Relaxed structures from a DFT study of BuOH adsorbed on hydroxylated anatase TiO2(001), with 4.7 terminal OH per nm²

They can include metastable forms and reference structures, such as a clean host or a free molecule. Learned potentials proposed many of the starting structures, and made any amorphous part.

A slab (C4H22O79Ti36), relaxed in r2SCAN+rVV10 with the first 63 atoms held:
141
Lattice="11.3252 0 0 0 11.3252 0 0 0 33" pbc="T T F"
H 8.209 0.358 5
H 1.219 0.565 5.51
H 5.074 3.08 5.616
O 7.602 0.597 5.709
H 11.316 2.146 5.725
O 0.296 0.587 5.818
O 3.492 0.589 5.821
H 3.692 1.567 5.768
H 7.426 2.144 5.76
O 11.254 3.138 5.788
O 4.137 3.077 5.883
O 7.269 3.125 5.881
O 0.017 5.879 6.621
O 3.733 5.895 6.627
O 7.56 5.909 6.598
O 11.28 9.149 6.622
O 3.805 9.166 6.598
O 7.571 9.197 6.658
Ti 11.31 4.165 7.205
Ti 3.755 10.856 7.22
Ti 7.536 10.867 7.233
Ti 3.772 4.221 7.28
Ti 7.527 4.213 7.252
Ti 11.322 10.812 7.269
Ti -0.001 7.499 7.414
Ti 3.772 7.538 7.405
Ti 7.549 7.511 7.417
O 9.453 11.131 7.65
O 5.666 11.151 7.643
O 1.909 3.917 7.657
O 9.411 4.004 7.693
O 5.644 4.198 7.778
O 5.663 7.532 7.775
O 9.434 7.519 7.785
O 1.884 7.566 7.78
O 1.871 10.9 7.752
O 3.765 3.738 9.233
O 7.541 3.722 9.218
O 11.323 3.737 9.187
O 7.551 11.246 9.197
O 11.315 11.25 9.237
O 3.781 11.277 9.204
O 3.774 7.502 9.328
O 7.546 7.479 9.333
O 11.324 7.494 9.337
Ti 1.874 3.714 9.639
Ti 9.431 3.734 9.633
Ti 5.655 11.305 9.639
Ti 9.438 11.298 9.65
Ti 5.659 3.75 9.663
Ti 1.887 7.501 9.727
Ti 5.658 7.518 9.728
Ti 9.437 7.51 9.728
Ti 1.89 11.271 9.658
O 1.877 1.839 10.058
O 5.665 1.846 10.059
O 9.434 1.844 10.06
O 1.883 5.615 10.093
O 5.657 5.631 10.125
O 9.435 5.617 10.103
O 1.894 9.389 10.119
O 5.66 9.404 10.093
O 9.427 9.398 10.096
O 5.638 11.284 11.61
O 9.456 11.294 11.64
O 1.918 3.723 11.653
O 5.67 3.72 11.693
O 9.377 3.723 11.661
O 1.869 7.511 11.677
O 5.656 7.524 11.699
O 9.451 7.505 11.697
O 1.863 11.296 11.666
Ti 5.656 9.411 12.034
Ti 9.468 9.412 12.043
Ti 5.646 1.83 12.077
Ti 1.89 1.871 12.09
Ti 9.416 1.866 12.079
Ti 1.892 5.609 12.085
Ti 5.674 5.591 12.116
Ti 9.428 5.591 12.118
Ti 1.841 9.413 12.056
O 3.754 9.418 12.44
O 7.553 9.409 12.428
O 3.76 1.81 12.525
O 7.538 1.769 12.482
O 11.312 1.872 12.496
O 0 5.535 12.502
O 3.793 5.638 12.51
O 11.319 9.387 12.472
O 7.539 5.656 12.56
O 5.665 1.525 13.998
O 1.909 5.932 13.981
O 1.861 9.383 14.032
O 9.444 9.426 14.003
O 5.659 9.477 13.988
O 9.393 1.811 14.067
O 1.882 1.877 14.097
O 5.641 5.737 14.119
O 9.446 5.704 14.072
Ti 3.76 9.434 14.333
Ti 7.551 9.399 14.331
Ti 7.544 1.403 14.457
Ti 3.78 1.46 14.519
Ti 0.007 1.578 14.454
Ti 0.017 5.946 14.473
Ti 3.785 6.073 14.471
Ti 11.308 9.381 14.461
Ti 7.561 6.028 14.558
O 0.004 11.229 14.864
O 11.269 7.636 14.973
O 3.817 7.762 15.076
O 7.549 7.752 15.095
O 3.702 11.09 15.115
O 7.6 11.069 15.105
O 4.043 2.486 15.949
O 7.269 2.493 15.931
O 3.422 4.989 15.926
H 3.858 3.467 16.016
O 0.33 5 15.964
O 7.595 5.062 16.031
O 11.135 2.496 16.08
H 0.161 4.024 16.096
H 7.547 4.071 16.071
H 2.469 4.964 16.138
H 6.345 2.47 16.234
H 10.265 2.469 16.494
O 11.259 9.536 16.612
H 2.093 7.88 16.895
H 0.136 10.44 16.878
H 2.392 10.337 17.242
H 11.034 7.68 17.408
H 4.421 8.835 17.411
C 0.237 8.592 17.676
C 1.725 8.362 17.806
C 2.518 9.637 18.077
C 4.006 9.37 18.268
H 4.563 10.301 18.388
H 1.877 7.646 18.621
H 11.13 9.001 18.593
H 2.115 10.138 18.966
H 4.183 8.751 19.15

A slab (C4H22O79Ti36), relaxed in r2SCAN+rVV10 with the first 63 atoms held:
141
Lattice="11.3252 0 0 0 11.3252 0 0 0 33" pbc="T T F"
H 8.209 0.358 5
H 1.219 0.565 5.51
H 5.074 3.08 5.616
O 7.602 0.597 5.709
H 11.316 2.146 5.725
O 0.296 0.587 5.818
O 3.492 0.589 5.821
H 3.692 1.567 5.768
H 7.426 2.144 5.76
O 11.254 3.138 5.788
O 4.137 3.077 5.883
O 7.269 3.125 5.881
O 0.017 5.879 6.621
O 3.733 5.895 6.627
O 7.56 5.909 6.598
O 11.28 9.149 6.622
O 3.805 9.166 6.598
O 7.571 9.197 6.658
Ti 11.31 4.165 7.205
Ti 3.755 10.856 7.22
Ti 7.536 10.867 7.233
Ti 3.772 4.221 7.28
Ti 7.527 4.213 7.252
Ti 11.322 10.812 7.269
Ti -0.001 7.499 7.414
Ti 3.772 7.538 7.405
Ti 7.549 7.511 7.417
O 9.453 11.131 7.65
O 5.666 11.151 7.643
O 1.909 3.917 7.657
O 9.411 4.004 7.693
O 5.644 4.198 7.778
O 5.663 7.532 7.775
O 9.434 7.519 7.785
O 1.884 7.566 7.78
O 1.871 10.9 7.752
O 3.765 3.738 9.233
O 7.541 3.722 9.218
O 11.323 3.737 9.187
O 7.551 11.246 9.197
O 11.315 11.25 9.237
O 3.781 11.277 9.204
O 3.774 7.502 9.328
O 7.546 7.479 9.333
O 11.324 7.494 9.337
Ti 1.874 3.714 9.639
Ti 9.431 3.734 9.633
Ti 5.655 11.305 9.639
Ti 9.438 11.298 9.65
Ti 5.659 3.75 9.663
Ti 1.887 7.501 9.727
Ti 5.658 7.518 9.728
Ti 9.437 7.51 9.728
Ti 1.89 11.271 9.658
O 1.877 1.839 10.058
O 5.665 1.846 10.059
O 9.434 1.844 10.06
O 1.883 5.615 10.093
O 5.657 5.631 10.125
O 9.435 5.617 10.103
O 1.894 9.389 10.119
O 5.66 9.404 10.093
O 9.427 9.398 10.096
O 5.649 11.289 11.61
O 9.444 11.297 11.639
O 1.876 3.719 11.674
O 5.668 3.721 11.692
O 9.424 3.726 11.678
O 1.881 7.508 11.676
O 5.66 7.517 11.698
O 9.429 7.51 11.684
O 1.879 11.291 11.653
Ti 1.879 9.409 12.038
Ti 5.659 9.411 12.029
Ti 9.432 9.416 12.028
Ti 5.661 1.833 12.083
Ti 1.877 1.852 12.111
Ti 9.438 1.869 12.095
Ti 1.871 5.604 12.1
Ti 5.67 5.59 12.121
Ti 9.43 5.606 12.124
O 3.768 9.408 12.431
O 7.544 9.409 12.42
O 11.321 9.386 12.428
O 3.768 1.832 12.53
O 7.556 1.804 12.514
O 11.314 1.827 12.547
O 3.775 5.62 12.525
O 11.318 5.599 12.54
O 7.538 5.62 12.569
O 5.67 1.488 13.994
O 1.891 5.981 14.01
O 1.883 9.425 13.995
O 9.431 9.415 13.975
O 5.658 9.473 13.977
O 1.89 1.655 14.081
O 9.416 1.729 14.1
O 5.633 5.776 14.109
O 9.443 5.896 14.057
Ti 3.769 9.419 14.344
Ti 7.544 9.404 14.342
Ti 11.316 9.405 14.347
Ti 3.788 1.403 14.495
Ti 7.552 1.397 14.488
Ti 11.308 1.437 14.537
Ti 3.773 6.083 14.469
Ti 11.324 6.092 14.518
Ti 7.554 6.06 14.556
O 3.81 7.763 15.093
O 7.511 7.779 15.128
O 7.585 11.058 15.13
O 11.303 11.076 15.108
O 11.318 7.794 15.158
O 3.751 11.062 15.151
O 4.016 2.46 15.947
O 7.22 2.504 15.923
H 3.897 3.461 15.936
O 0.139 5.025 15.91
O 3.492 4.951 15.91
O 0.036 2.469 16.015
H 0.009 4.033 15.992
O 7.62 5.055 15.99
H 7.572 4.064 16.058
H 6.291 2.492 16.21
H 2.582 4.956 16.249
H 0.739 2.334 16.733
H 1.713 11.125 16.931
H 1.801 8.651 17.136
H 2.782 2.266 17.233
H 3.401 9.323 17.471
O 1.941 2.362 17.723
C 2.367 9.284 17.823
C 1.775 10.682 17.927
H 0.747 10.627 18.302
H 3.619 0.345 18.441
C 2.595 0.27 18.829
H 2.378 8.784 18.795
C 2.016 1.663 18.974
H 0.991 1.622 19.349
H 2.61 2.26 19.674
H 2.679 11.159 19.831

A slab (C4H22O79Ti36), relaxed in r2SCAN+rVV10 with the first 63 atoms held:
141
Lattice="11.3252 0 0 0 11.3252 0 0 0 33" pbc="T T F"
H 8.209 0.358 5
H 1.219 0.565 5.51
H 5.074 3.08 5.616
O 7.602 0.597 5.709
H 11.316 2.146 5.725
O 0.296 0.587 5.818
O 3.492 0.589 5.821
H 3.692 1.567 5.768
H 7.426 2.144 5.76
O 11.254 3.138 5.788
O 4.137 3.077 5.883
O 7.269 3.125 5.881
O 0.017 5.879 6.621
O 3.733 5.895 6.627
O 7.56 5.909 6.598
O 11.28 9.149 6.622
O 3.805 9.166 6.598
O 7.571 9.197 6.658
Ti 11.31 4.165 7.205
Ti 3.755 10.856 7.22
Ti 7.536 10.867 7.233
Ti 3.772 4.221 7.28
Ti 7.527 4.213 7.252
Ti 11.322 10.812 7.269
Ti -0.001 7.499 7.414
Ti 3.772 7.538 7.405
Ti 7.549 7.511 7.417
O 9.453 11.131 7.65
O 5.666 11.151 7.643
O 1.909 3.917 7.657
O 9.411 4.004 7.693
O 5.644 4.198 7.778
O 5.663 7.532 7.775
O 9.434 7.519 7.785
O 1.884 7.566 7.78
O 1.871 10.9 7.752
O 3.765 3.738 9.233
O 7.541 3.722 9.218
O 11.323 3.737 9.187
O 7.551 11.246 9.197
O 11.315 11.25 9.237
O 3.781 11.277 9.204
O 3.774 7.502 9.328
O 7.546 7.479 9.333
O 11.324 7.494 9.337
Ti 1.874 3.714 9.639
Ti 9.431 3.734 9.633
Ti 5.655 11.305 9.639
Ti 9.438 11.298 9.65
Ti 5.659 3.75 9.663
Ti 1.887 7.501 9.727
Ti 5.658 7.518 9.728
Ti 9.437 7.51 9.728
Ti 1.89 11.271 9.658
O 1.877 1.839 10.058
O 5.665 1.846 10.059
O 9.434 1.844 10.06
O 1.883 5.615 10.093
O 5.657 5.631 10.125
O 9.435 5.617 10.103
O 1.894 9.389 10.119
O 5.66 9.404 10.093
O 9.427 9.398 10.096
O 5.634 11.284 11.61
O 9.46 11.294 11.642
O 1.917 3.722 11.656
O 5.664 3.72 11.693
O 9.378 3.723 11.659
O 1.872 7.511 11.675
O 5.66 7.523 11.699
O 9.452 7.505 11.697
O 1.868 11.296 11.665
Ti 5.657 9.41 12.035
Ti 9.478 9.412 12.047
Ti 5.641 1.83 12.077
Ti 1.887 1.869 12.092
Ti 9.414 1.867 12.078
Ti 1.892 5.61 12.085
Ti 5.67 5.591 12.117
Ti 9.427 5.591 12.117
Ti 1.853 9.414 12.051
O 3.762 9.411 12.445
O 7.559 9.414 12.424
O 3.756 1.811 12.53
O 7.535 1.77 12.478
O 11.31 1.87 12.498
O 11.324 5.536 12.503
O 3.79 5.641 12.514
O 0.004 9.387 12.47
O 7.536 5.65 12.559
O 5.663 1.521 13.997
O 1.905 5.948 13.981
O 1.871 9.39 14.022
O 9.453 9.417 14.008
O 5.664 9.473 13.989
O 9.387 1.826 14.065
O 1.876 1.854 14.101
O 5.636 5.745 14.119
O 9.443 5.7 14.071
Ti 3.772 9.43 14.347
Ti 7.563 9.401 14.32
Ti 7.541 1.409 14.453
Ti 3.777 1.451 14.523
Ti 11.323 1.573 14.455
Ti 0.012 5.949 14.472
Ti 3.779 6.081 14.477
Ti 0.015 9.379 14.459
Ti 7.556 6.024 14.553
O 11.279 11.224 14.87
O 11.248 7.638 14.977
O 7.551 7.749 15.084
O 3.812 7.766 15.1
O 3.708 11.083 15.127
O 7.607 11.072 15.094
O 4.044 2.483 15.947
O 7.264 2.493 15.932
O 3.418 4.978 15.915
H 3.856 3.464 16.007
O 0.328 4.996 15.957
O 7.593 5.068 16.034
O 11.131 2.494 16.081
H 0.157 4.02 16.091
H 7.547 4.077 16.078
H 2.467 4.956 16.132
H 6.338 2.473 16.23
H 10.261 2.47 16.497
O 0.259 9.527 16.603
H 9.341 7.962 16.937
H 0.125 10.445 16.867
H 9.158 10.437 17.159
H 0.387 7.671 17.424
H 7.072 9.027 17.431
C 11.237 8.615 17.68
C 9.738 8.468 17.822
C 9.009 9.792 18.033
C 7.514 9.6 18.25
H 6.994 10.557 18.312
H 0.37 9.013 18.589
H 9.552 7.799 18.669
H 9.444 10.321 18.891
H 7.321 9.046 19.171
